Relaxed structures from a DFT study of gaseous Co(CO)2(NO)(N2); name: dicarbonyl(dinitrogen)(nitrosyl)cobalt

They can include metastable forms and fragments. An ion may have rearranged or come apart. Learned potentials proposed many of the starting structures.

The neutral form of Co(CO)2(NO)(N2) (2 C, 1 Co, 3 N and 3 O atoms, singlet), relaxed in ωB97X-D3(BJ):
9
pbc="F F F"
Co -0.029 0.151 0.13
C 1.709 0.131 -0.499
O 2.777 0.207 -0.872
C -1.026 0.375 -1.41
O -1.632 0.604 -2.34
N -0.372 1.191 1.432
O -0.589 1.959 2.284
N -0.326 -1.788 0.502
N -0.51 -2.83 0.773

The cation of Co(CO)2(NO)(N2) (2 C, 1 Co, 3 N and 3 O atoms, charge +1, doublet), relaxed in ωB97X-D3(BJ):
9
pbc="F F F"
Co 0.358 -0.095 -0.092
C -0.888 1.44 -0.259
O -1.612 2.289 -0.341
C -0.93 -1.501 0.344
O -1.688 -2.301 0.543
N 0.976 -0.205 -1.811
O 0.96 -0.473 -2.91
N 1.183 0.314 1.781
N 1.641 0.531 2.746

The anion of Co(CO)2(NO)(N2) (2 C, 1 Co, 3 N and 3 O atoms, charge -1, doublet), relaxed in ωB97X-D3(BJ):
9
pbc="F F F"
Co -0.291 0.648 -0.445
C 1.078 -0.306 -0.988
O 1.985 -0.93 -1.358
C -0.464 1.76 -1.797
O -0.551 2.479 -2.705
N -1.167 0.485 1.013
O -1.753 0.332 2.049
N 0.926 -1.908 2.384
N 0.238 -2.561 1.848

The neutral form of Co(CO)2(N2) (2 C, 1 Co, 2 N and 2 O atoms, doublet), relaxed in ωB97X-D3(BJ):
7
pbc="F F F"
Co 0.015 0.009 -0.02
C 0.912 -1.118 -1.114
O 1.502 -1.782 -1.831
C 0.168 1.806 -0.168
O 0.302 2.93 -0.306
N -1.123 -0.715 1.331
N -1.777 -1.13 2.108

The cation of Co(CO)2(N2) (2 C, 1 Co, 2 N and 2 O atoms, charge +1, triplet), relaxed in ωB97X-D3(BJ):
7
pbc="F F F"
Co -0.192 0.244 0.224
C 0.828 -0.956 -0.97
O 1.415 -1.616 -1.656
C 0.323 2.026 -0.387
O 0.631 3.037 -0.752
N -1.224 -1.034 1.442
N -1.781 -1.702 2.098

The anion of Co(CO)2(N2) (2 C, 1 Co, 2 N and 2 O atoms, charge -1, singlet), relaxed in ωB97X-D3(BJ):
7
pbc="F F F"
Co -0.057 -0.031 0.049
C 1.017 -1.012 -0.878
O 1.783 -1.589 -1.542
C 0.191 1.657 -0.207
O 0.433 2.773 -0.444
N -1.299 -0.694 1.165
N -2.069 -1.104 1.857
